Relaxed structures: amorphous As36Ga28Se36

A learned potential made each cell by melting and quenching, and DFT then relaxed it at 0 K.

A cell of the glass, with its volume free (As36Ga28Se36), relaxed in r2SCAN+rVV10:
100
Lattice="13.568 0 0 0 13.568 0 0 0 13.568" pbc="T T T"
Ga 12.091 2.414 0.111
Se 10.85 6.974 0.191
Ga 6.631 2.638 0.276
Ga 11.44 13.043 0.323
As 2.63 6.931 0.772
Se 6.86 7.181 0.77
As 3.758 0.755 1.075
As 9.997 3.101 1.136
As 9.365 12.373 1.636
As 7.582 0.697 1.67
Ga 1.334 4.961 1.654
Se 12.893 0.863 1.792
Ga 10.941 5.204 1.849
As 1.692 13.231 1.946
Se 5.652 4.184 2.006
As 5.273 10.552 2.21
Ga 5.501 12.986 2.246
As 1.339 8.831 2.63
Ga 4.114 2.467 2.733
As 2.86 10.851 2.838
Se 12.964 5.905 2.995
Ga 7.607 7.72 3.006
Se 9.405 9.201 3.197
Se 2.088 3.447 3.496
Se 8.841 5.574 3.647
Se 12.959 9.96 3.558
Se 10.447 13.218 3.697
Se 5.424 7.717 3.863
As 7.436 1.558 4.033
Ga 6.94 4.019 4.126
Se 5.15 0.937 4.431
Se 2.024 7.414 4.394
Se 12.349 2.782 5.092
Se 3.305 11.108 5.137
Ga 8.638 13.339 5.324
Ga 13.075 4.972 5.382
Ga 8.741 9.823 5.384
Se 7.105 11.553 5.49
Ga 12.528 8.947 5.652
Ga 2.985 4 5.846
Se 0.276 12.824 5.807
Ga 11.474 12.45 5.878
As 5.448 4.772 6.022
Ga 9.421 6.13 5.98
Ga 5.768 7.259 6.129
Ga 2.685 8.981 6.083
Se 11.712 6.742 6.404
Ga 0.317 1.631 6.534
Se 2.704 1.792 6.645
Se 10.774 10.296 6.698
Se 8.04 7.901 6.88
Se 10.182 0.529 6.958
Se 1.315 5.334 7.029
Se 9.188 4.018 7.054
Se 0.62 9.177 7.432
Se 4.23 8.139 7.688
Ga 0.819 11.566 7.848
As 4.803 11.319 7.985
As 5.883 3.634 8.204
As 7.332 0.789 8.324
Se 12.778 2.091 8.66
As 5.001 0.15 8.773
As 7.934 4.939 8.895
As 8.288 10.751 8.994
As 4.151 5.055 9.296
As 2.763 11.785 9.342
Ga 0.58 4.044 9.36
Se 12.487 12.024 9.393
As 8.888 12.995 9.68
As 6.031 10.444 9.949
As 2.783 3.098 10.007
Se 12.189 5.155 10.188
Ga 13.16 0.51 10.481
As 6.96 1.964 10.478
As 9.064 3.231 10.463
Se 11.609 8.559 10.455
As 2.023 9.874 10.748
As 2.018 7.307 10.772
Ga 9.462 9.576 10.814
Se 7.788 7.657 11.013
Ga 13.068 10.317 11.039
As 5.379 12.628 10.998
As 5.186 5.079 11.548
Se 1.568 0.567 11.734
As 7.565 13.48 11.737
Se 11.186 0.981 11.913
As 4.016 7.161 12.22
Ga 12.752 5.985 12.324
As 3.365 3.647 12.372
As 4.77 1.621 12.511
As 8.559 3.926 12.847
Ga 8.652 6.415 12.891
As 0.784 7.755 12.879
Ga 6.938 9.198 12.89
As 2.854 10.24 13.064
Se 9.039 10.416 13.058
Se 0.289 3.936 13.23
As 5.213 10.968 13.312
Ga 1.424 12.267 13.265
Se 12.805 11.064 13.375

A cell of the glass, with its volume free (As36Ga28Se36), relaxed in r2SCAN+rVV10:
100
Lattice="13.6335 0 0 0 13.6335 0 0 0 13.6335" pbc="T T T"
Ga 2.663 9.623 0.198
Se 0.152 10.073 0.225
Se 2.254 3.769 0.632
Se 6.739 6.263 0.843
As 0.188 0.124 0.881
Ga 3.396 1.663 0.947
As 10.315 4.693 0.978
As 2.802 7.33 1.06
As 11.492 0.8 1.359
Ga 7.217 2.245 1.414
As 5.907 10.265 1.517
As 12.131 3.182 1.597
As 3.635 11.423 1.613
Se 12.063 6.744 1.76
Ga 5.064 7.941 1.782
Se 6.947 13.602 1.94
As 10.312 10.617 2.219
As 0.5 11.636 2.194
As 1.868 8.515 3.01
Ga 10.659 8.287 3.076
Ga 9.352 5.018 3.24
As 3.894 1.529 3.392
Se 7.586 3.357 3.549
Se 3.757 3.904 3.554
Ga 0.034 6.962 3.567
Ga 11.761 0.039 3.673
As 1.646 0.441 3.698
As 8.3 10.779 3.714
As 12.223 11.284 3.721
Se 8.637 7.214 3.765
Ga 12.785 3.678 3.912
Ga 7.905 13.215 4.056
Se 5.355 7.253 4.245
Ga 5.726 4.611 4.635
Se 0.891 5.031 4.601
Se 13.425 1.471 4.878
As 3.01 7.457 4.912
Se 4.194 11.481 5.006
Se 10.766 4.268 5.135
Se 12.216 8.263 5.116
Se 9.867 0.512 5.189
As 9.343 10.184 5.786
Ga 2.313 12.916 5.848
Se 6.408 0.636 5.893
Ga 2.753 9.718 5.945
Se 0.783 11.12 6.206
Ga 11.317 6.383 6.265
Ga 5.783 12.093 6.727
As 10.375 12.27 6.719
Se 6.457 4.538 6.897
As 7.296 10.257 7.179
Se 1.731 2.86 7.375
As 3.145 0.835 7.62
Ga 7.233 2.296 7.588
As 3.637 5.777 7.61
Se 9.573 2.735 7.853
Se 13.211 5.759 7.9
Se 9.651 6.673 7.947
As 4.803 7.872 8.239
Se 12.81 0.354 8.334
As 2.791 9.283 8.427
As 11.94 9.96 8.364
As 8.599 11.899 8.514
As 1.648 6.98 8.563
Se 4.737 11.992 8.893
As 9.582 9.648 9.077
Ga 1.428 0.149 9.219
Ga 11.458 6.568 9.514
As 4.381 4.401 9.564
Ga 12.473 12.013 9.574
As 2.098 3.491 9.674
Se 6.452 1.731 9.882
As 10.111 1.722 9.936
As 12.191 3.062 9.935
Ga 6.623 12.927 10.047
As 12.646 8.619 10.308
Se 1.105 11.648 10.485
Ga 1.449 5.68 10.714
Ga 4.776 7.945 10.693
Se 7.426 5.166 11.066
As 1.971 1.581 11.152
Ga 8.41 2.909 11.238
Se 7.035 8.763 11.178
As 11.256 4.906 11.316
As 10.682 9.608 11.35
As 3.824 5.821 11.516
As 13.212 1.734 11.741
Se 3.783 9.988 11.657
Se 11.19 12.064 11.765
Se 7.223 12.428 12.233
Se 13.317 5.736 12.378
Ga 8.015 7.088 12.561
Ga 13.566 12.176 12.58
Ga 5.984 10.436 12.724
Ga 5.646 4.833 12.852
Se 10.17 7.996 13.093
Se 5.479 2.511 13.384
Ga 0.134 3.44 13.376
Se 3.344 13.086 13.494
Se 9.118 2.558 13.584

A cell of the glass, with its volume free (As36Ga28Se36), relaxed in r2SCAN+rVV10:
100
Lattice="13.6802 0 0 0 13.6802 0 0 0 13.6802" pbc="T T T"
Se 2.594 4.223 0.164
Se 6.323 4.469 0.2
Se 0.769 9.98 0.381
Ga 12.513 8.628 0.609
Se 10.092 5.177 0.653
Se 7.552 7.932 0.744
As 1.536 0.196 0.818
Ga 9.713 2.761 0.99
Se 3.629 7.821 1.027
Se 7.134 13.609 1.101
As 4.231 11.24 1.184
Se 13.571 6.499 1.27
Ga 5.597 6.544 1.367
As 6.72 11.301 1.432
Se 11.691 12.737 1.509
As 3.882 13.643 1.47
Ga 0.236 11.814 1.752
Se 10.709 9.085 2.33
As 11.904 2.18 2.472
As 0.633 1.493 2.824
As 10.243 11.473 2.948
Se 8.64 2.931 3.075
Ga 7.223 0.982 3.284
As 12.466 4.48 3.376
As 1.219 3.774 3.597
Se 5.654 5.757 3.65
As 3.18 10.215 3.674
As 5.006 2.083 3.844
Ga 6.79 11.404 3.911
As 1.323 11.856 3.945
As 3.67 0.035 3.97
Se 9.63 6.185 4.348
Se 13.466 8.277 4.604
As 11.104 1.366 4.675
Ga 11.004 8.243 4.672
Se 7.927 9.303 4.696
Ga 7.277 6.938 4.794
As 4.619 11.68 4.943
Se 8.048 13.149 4.915
Se 11.137 11.512 5.179
Ga 13.377 10.642 5.295
As 13.407 0.599 5.396
As 11.831 3.548 5.561
As 4.026 8.625 5.717
Se 2.81 6.635 5.785
As 0.628 2.904 5.908
As 5.046 1.951 6.319
As 2.709 1.185 6.372
Ga 10.03 5.05 6.48
Ga 0.717 7.459 6.721
Se 8.387 3.27 6.795
As 4.325 4.202 6.971
Ga 8.164 8.906 7.148
Se 6.738 6.929 7.223
As 10.581 8.637 7.169
As 3.315 10.196 7.535
Se 13.07 5.72 7.628
Se 12.326 1.004 7.659
As 0.106 11.129 7.723
Ga 6.568 4.483 8.01
Se 7.09 10.737 8.193
As 10.866 6.491 8.332
As 1.305 9.146 8.379
As 2.611 0.037 8.569
As 11.672 10.493 8.789
Se 8.928 0 9.035
Ga 11.226 12.984 9.073
Ga 8.928 2.539 9.15
Ga 3.427 3.681 9.222
Ga 0.515 1.138 9.294
Ga 4.976 10.171 9.401
As 4.48 1.479 9.505
Se 1 3.523 9.779
Se 11.001 3.507 9.758
Se 7.003 3.476 10.141
Ga 7.744 11.883 10.315
Se 4.258 5.535 10.478
Se 5.398 12.321 10.673
Se 8.255 6.835 10.897
Se 12.661 0.057 10.971
Ga 0.975 9.238 10.952
Se 2.248 11.254 11.071
As 12.509 6.535 11.173
As 1.279 6.854 11.205
As 12.398 10.222 11.171
Se 5.056 8.751 11.459
Ga 11.316 2.06 11.603
As 4.52 1.533 11.988
As 2.18 0.761 12.128
Ga 7.432 8.773 12.07
Se 8.771 10.774 12.084
Ga 1.344 3.022 12.162
As 11.194 8.383 12.16
Ga 4.528 4.022 12.28
Ga 4.192 10.85 12.364
Se 9.376 1.401 12.796
Ga 8.125 5.922 13.059
Se 12.881 2.986 13.241
Ga 12.265 5.339 13.221
Ga 1.942 6.6 13.534

A cell of the glass, with its volume free (As36Ga28Se36), relaxed in r2SCAN+rVV10:
100
Lattice="13.7505 0 0 0 13.7505 0 0 0 13.7505" pbc="T T T"
Se 5.326 7.282 0.448
As 11.122 7.975 0.433
As 7.255 2.63 0.509
Ga 2.992 4.134 0.478
Ga 1.237 9.61 0.735
As 12.818 6.21 0.862
Se 13.031 10.982 0.895
Se 1 2.561 0.973
Ga 6.268 0.561 1.424
As 6.787 10.183 1.424
As 9.067 7.158 1.455
As 1.089 7.316 1.64
Se 10.718 2.872 1.734
Ga 12.95 3.94 1.921
Ga 9.21 4.792 2.004
As 11.615 9.606 2.243
Se 9.933 12.771 2.17
As 7.556 12.369 2.361
Se 2.637 12.617 2.392
Ga 5.324 6.027 2.455
Se 3.399 4.63 2.705
As 2.601 10.3 2.723
Se 7.104 4.398 3.167
Ga 5.064 9.828 3.186
Se 5.259 1.409 3.397
As 13.356 8.227 3.363
Ga 4.136 13.257 4.151
Se 12.715 4.076 4.304
Se 5.11 7.653 4.297
As 0.788 10.109 4.41
Ga 10.555 13.387 4.389
Se 12.793 0.151 4.656
Se 8.671 9.461 4.698
Ga 7.577 11.551 4.679
Ga 13.4 6.251 5.023
Se 1.967 6.504 5.166
Se 5.221 11.29 5.177
Se 1.966 2.032 5.265
Ga 6.961 4.543 5.598
Ga 7.015 8.156 5.817
As 2.199 8.738 5.933
Se 8.7 13.349 5.863
Ga 13.39 2.129 5.955
Se 4.629 4.53 6.02
As 3.1 0.298 6.346
Se 10.006 2.857 6.324
Se 8.35 6.279 6.548
As 7.648 2.493 6.646
Se 11.972 6.546 6.94
As 1.696 12.144 7.021
Ga 11.203 4.303 7.821
As 4.045 7.527 7.913
As 10.33 8.835 7.874
Se 6.001 8.888 7.868
As 0.765 8.985 7.901
As 4.725 3.628 8.239
As 1.286 4.557 8.236
As 13.17 2.932 8.289
As 3.649 11.257 8.37
Ga 8.826 13.193 8.419
Ga 0.125 6.671 8.539
As 11.348 10.938 8.579
As 8.855 10.705 8.659
As 0.263 13.265 8.702
As 7.043 3.193 8.877
Ga 7.795 5.503 8.881
As 2.348 0.788 9.294
Se 10.516 0.758 9.449
As 2.714 9.167 9.361
Se 6.657 13.506 9.352
As 4.391 5.669 9.64
Se 10.039 5.208 9.782
Ga 10.568 7.617 10.019
As 0.525 11.285 10.19
As 3.698 12.775 10.333
Ga 2.261 4.283 10.457
As 6.402 6.743 10.506
Se 12.988 7.444 10.753
Ga 8.218 10.369 10.987
As 12.003 10.776 10.956
Se 5.84 10.129 11.159
Ga 10.987 12.98 11.229
As 2.413 2.001 11.427
Ga 7.367 0.082 11.647
Se 12.257 3.598 11.647
Se 9.093 8.303 11.753
As 1.878 12.313 11.982
As 8.326 2.312 12.088
Ga 13.359 5.644 12.331
Ga 0.174 2.03 12.426
Se 2.062 5.704 12.494
Se 8.966 12.176 12.475
Ga 6.4 5.715 12.729
Se 2.863 10.209 12.762
Se 5.243 3.49 13.019
Se 12.187 0.371 13.09
Ga 10.574 2.255 13.078
Se 5.296 13.467 13.105
Ga 5.396 11.017 13.314
Se 8.792 5.484 13.387

A cell of the glass, with its volume free (As36Ga28Se36), relaxed in r2SCAN+rVV10:
100
Lattice="13.6475 0 0 0 13.6475 0 0 0 13.6475" pbc="T T T"
Se 3.614 10.288 0.142
Se 10.522 12.007 0.171
Se 4.74 7.326 0.546
Ga 3.589 12.73 0.566
Ga 1.77 8.942 0.937
As 3.541 2.158 0.998
Se 13.105 5.935 1.089
Ga 5.76 10.278 1.325
As 13.304 10.097 1.36
As 13.416 12.598 1.518
As 5.666 5.372 1.637
As 3.382 4.427 1.793
As 1.238 1.832 1.874
Se 5.633 12.602 2.119
As 10.783 1.31 2.284
Se 9.815 5.44 2.256
As 1.96 13.192 2.318
As 9.012 9.216 2.417
Ga 12.541 7.954 2.459
As 7.276 2.356 2.738
As 2.158 7.288 2.784
As 6.639 8.671 2.987
Ga 11.198 3.533 3.366
As 9.177 11.488 3.512
As 10.347 7.457 3.609
As 12.488 13.64 3.608
Ga 8.199 4.393 3.868
Se 13.365 4.365 4.022
As 4.943 5.946 3.966
As 9.04 1.172 4.072
As 3.653 3.829 4.179
As 11.54 11.451 4.252
Ga 4.738 11.988 4.301
Ga 3.154 8.766 4.424
As 0.443 8.119 4.479
As 5.676 2.389 4.627
Se 2.515 11.121 4.799
As 6.233 10.098 4.996
Se 9.799 3.179 5.376
As 6.938 5.757 5.44
Se 5.685 0.099 5.681
Se 1.979 1.296 5.736
Ga 13.354 6.172 5.838
As 8.289 11.162 5.802
Ga 0.432 3.043 5.889
As 9.231 8.91 6.184
As 4.73 8.781 6.491
As 11.641 9.43 6.497
As 5.861 3.902 6.672
As 11.249 11.866 6.761
Se 11.243 6.151 7.022
Se 1.334 4.897 7.261
Ga 2.974 10.345 7.256
Se 12.337 2.275 7.428
Se 13.538 11.942 7.398
Ga 0.548 0.553 7.509
Se 8.834 0.82 7.558
Se 1.63 8.536 8.099
Ga 4.999 13.162 8.123
Ga 7.34 2.53 8.168
Se 7.877 6.772 8.399
Ga 5.621 7.518 8.584
As 11.494 8.017 8.579
Se 2.875 12.265 8.582
As 9.095 8.803 8.663
Se 6.517 11.441 8.651
Se 5.078 1.762 9.024
Ga 0.118 3.576 9
As 4.97 5.232 9.146
Ga 8.359 12.833 9.184
Se 1.436 1.521 9.635
Se 8.613 3.784 9.799
Se 10.256 11.504 9.808
As 2.748 5.361 10.118
Ga 2.619 7.832 10.21
Se 4.824 8.918 10.448
Se 11.509 1.098 10.696
Se 12.707 4.874 10.83
Ga 6.745 5.044 10.827
Ga 0.051 0.175 11.24
Ga 4.724 1.589 11.42
Se 0.332 11.504 11.361
Se 7.86 0.081 11.54
Ga 10.14 12.958 11.654
Ga 8.35 2.412 11.784
Se 4.219 13.019 11.948
Se 1.079 8.294 12.132
Ga 11.946 2.975 12.212
Se 7.949 6.539 12.211
Se 10.883 8.612 12.284
As 2.628 2.736 12.418
Ga 6.173 8.023 12.358
Se 6.123 3.217 12.565
As 2.907 5.129 12.554
Ga 0.592 5.985 12.652
Ga 12.329 10.471 12.796
Se 7.067 10.298 12.882
As 0.424 1.828 13.123
Se 9.892 3.312 13.365
Ga 9.341 9.836 13.556

A cell of the glass, with its volume free (As36Ga28Se36), relaxed in r2SCAN+rVV10:
100
Lattice="13.7545 0 0 0 13.7545 0 0 0 13.7545" pbc="T T T"
Ga 3.82 1.652 0.041
Se 1.512 1.266 0.084
Ga 5.185 11.364 0.246
As 2.937 10.594 0.949
Se 5.442 0.058 0.952
Ga 9.406 1.791 1.102
Se 4.472 3.79 1.168
Ga 8.863 11.456 1.197
Se 12.69 12.576 1.223
Ga 2.251 4.7 1.472
Ga 12.83 10.14 1.562
Se 6.83 10.379 1.682
Se 12.447 6.438 1.798
As 10.49 9.552 1.813
Se 2.582 7.074 1.963
Ga 1.305 1.063 2.522
As 10.077 3.708 2.453
Se 8.245 6.922 2.493
As 2.165 12.349 2.463
Se 0.502 3.519 2.596
Se 9.118 13.528 2.584
As 7.802 4.592 2.726
Ga 10.546 7.272 3.074
Ga 0.45 7.379 3.099
Ga 4.368 13.085 3.078
Ga 11.368 13.091 3.24
Ga 4.882 3.148 3.488
Se 13.693 9.622 3.789
Se 13.017 0.914 4.069
As 6.823 1.852 4.135
Se 3.245 1.335 4.157
Ga 2.011 10.922 4.394
Se 4.067 9.682 4.511
As 5.619 11.544 4.535
As 10.061 2.74 4.721
Ga 13.678 4.252 4.829
Se 4.154 5.002 4.834
As 7.894 3.84 5.137
Se 0.961 6.428 5.295
Se 11.259 11.694 5.298
As 10.715 6.688 5.493
As 11.455 4.37 5.853
Ga 13.221 13.096 5.957
Ga 3.394 3.158 6.075
Ga 6.202 0.777 6.288
As 7.863 10.093 6.279
Se 1.49 12.058 6.406
As 12.817 7.571 6.502
Se 1.079 2.828 6.582
As 4.874 12.486 6.678
Ga 9.264 12.081 6.817
Se 8.581 0.741 7.103
As 7.684 6.639 7.559
Se 5.093 2.577 7.704
As 9.198 8.62 7.82
As 5.002 8.828 7.77
Se 12.493 0.58 7.932
As 6.322 10.93 8.025
Ga 0.712 4.418 8.38
As 12.569 5.918 8.381
As 13.28 10.228 8.438
As 9.234 5.222 8.911
Se 2.905 9.558 8.918
Ga 12.089 12.185 9.089
Se 2.873 5.301 9.165
Se 9.661 11.924 9.289
Ga 8.278 0.224 9.451
As 6.268 7.463 9.47
Se 2.608 13.418 9.537
Ga 4.386 1.217 9.613
Ga 0.531 0.733 9.674
Ga 2.034 7.499 9.942
As 11.899 8.891 9.903
As 8.138 8.964 10.091
As 7.4 4.044 10.193
Se 0.229 2.995 10.377
As 13.421 7.044 10.383
Se 6.174 13.618 10.405
As 9.241 6.844 10.834
As 8.789 2.209 11.127
Ga 2.283 4.015 11.23
Se 13.051 12.939 11.208
Ga 3.423 10.02 11.369
Se 4.3 2.774 11.589
Se 5.631 10.695 11.766
As 10.8 3.412 11.868
Se 3.508 7.594 11.949
As 7.531 5.595 12.123
As 11.848 10.003 12.131
As 11.038 6.665 12.692
As 1.703 11.22 12.677
Se 9.201 12.224 12.69
Ga 11.356 13.132 12.937
Se 1.026 5.011 13.082
Se 7.626 1.916 13.181
As 9.969 8.822 13.272
As 0.181 9.362 13.255
Ga 1.664 7.347 13.44
As 9.49 4.83 13.47
Se 11.551 1.795 13.564
